Relaxed crystal structures

CsTaTeO6 (P4122), relaxed in r2SCAN:
{"group": "P4_122", "cell": {"a": 7.303, "c": 10.331}, "sites": [["Cs", "4c", 0.2472, 0.2472, 0.375], ["Ta", "4a", 0, 0.2502, 0], ["Te", "4b", 0.5, 0.2523, 0], ["O", "8d", 0.7442, 0.2598, 0.9356], ["O", "8d", 0.9329, 0.4444, 0.1275], ["O", "4c", 0.9363, 0.9363, 0.375], ["O", "4c", 0.5516, 0.5516, 0.375]]}

CsTaTeO6 (P4122), relaxed in PBEsol:
{"group": "P4_122", "cell": {"a": 7.308, "c": 10.341}, "sites": [["Cs", "4c", 0.2472, 0.2472, 0.375], ["Ta", "4a", 0, 0.2502, 0], ["Te", "4b", 0.5, 0.2518, 0], ["O", "8d", 0.7452, 0.2592, 0.9347], ["O", "8d", 0.9346, 0.445, 0.127], ["O", "4c", 0.936, 0.936, 0.375], ["O", "4c", 0.5495, 0.5495, 0.375]]}

RbTaTeO6 (P4122), relaxed in r2SCAN:
{"group": "P4_122", "cell": {"a": 7.274, "c": 10.291}, "sites": [["Rb", "4c", 0.2513, 0.2513, 0.375], ["Ta", "4a", 0, 0.2498, 0], ["Te", "4b", 0.5, 0.2523, 0], ["O", "8d", 0.7442, 0.2603, 0.9343], ["O", "8d", 0.9342, 0.4456, 0.1274], ["O", "4c", 0.9381, 0.9381, 0.375], ["O", "4c", 0.5504, 0.5504, 0.375]]}

KTiTaO5 (Pnma), relaxed in r2SCAN:
{"group": "Pnma", "cell": {"a": 6.56, "b": 3.798, "c": 18.98}, "sites": [["K", "4c", 0.471, 0.75, 0.2172], ["Ti", "4c", 0.3264, 0.25, 0.0367], ["Ta", "4c", 0.7879, 0.25, 0.1014], ["O", "4c", 0.8175, 0.25, 0.1959], ["O", "4c", 0.0698, 0.25, 0.0707], ["O", "4c", 0.645, 0.25, 0.9911], ["O", "4c", 0.4744, 0.25, 0.116], ["O", "4c", 0.2388, 0.25, 0.9241]]}

CsTiTaO5 (Pnma), relaxed in r2SCAN:
{"group": "Pnma", "cell": {"a": 6.477, "b": 3.826, "c": 20.038}, "sites": [["Cs", "4c", 0.2222, 0.25, 0.1956], ["Ti", "4c", 0.1814, 0.25, 0.5315], ["Ta", "4c", 0.2262, 0.25, 0.9006], ["O", "4c", 0.0315, 0.25, 0.6094], ["O", "4c", 0.1653, 0.25, 0.8133], ["O", "4c", 0.263, 0.25, 0.4269], ["O", "4c", 0.3531, 0.25, 0.0088], ["O", "4c", 0.4341, 0.25, 0.5667]]}

RbTaTeO6 (P2/c), relaxed in r2SCAN:
{"group": "P2/n", "cell": {"a": 7.27, "b": 7.277, "c": 10.29, "beta": 90.61}, "sites": [["Rb", "4g", -0.0027, 0.2537, 0.3757], ["Ta", "2a", 0, 0, 0], ["Te", "2c", 0, 0.5, 0], ["Ta", "2f", 0.25, 0.2478, 0.75], ["Te", "2e", 0.75, 0.2535, 0.75], ["O", "4g", 0.9931, 0.2606, 0.6844], ["O", "4g", 1.0024, 0.2554, 0.0659], ["O", "4g", 0.188, 0.4462, 0.8795], ["O", "4g", 0.807, 0.0659, 0.8722], ["O", "4g", 0.1912, 0.0629, 0.8758], ["O", "4g", 0.8035, 0.449, 0.8737]]}

RbTaTeO6 (P-31c), relaxed in r2SCAN:
{"group": "P-31c", "cell": {"a": 5.308, "c": 12.542}, "sites": [["Rb", "2b", 0, 0, 0], ["Ta", "2c", "1/3", "2/3", 0.25], ["Te", "2d", "2/3", "1/3", 0.25], ["O", "12i", 0.3978, 0.0087, 0.1627]]}
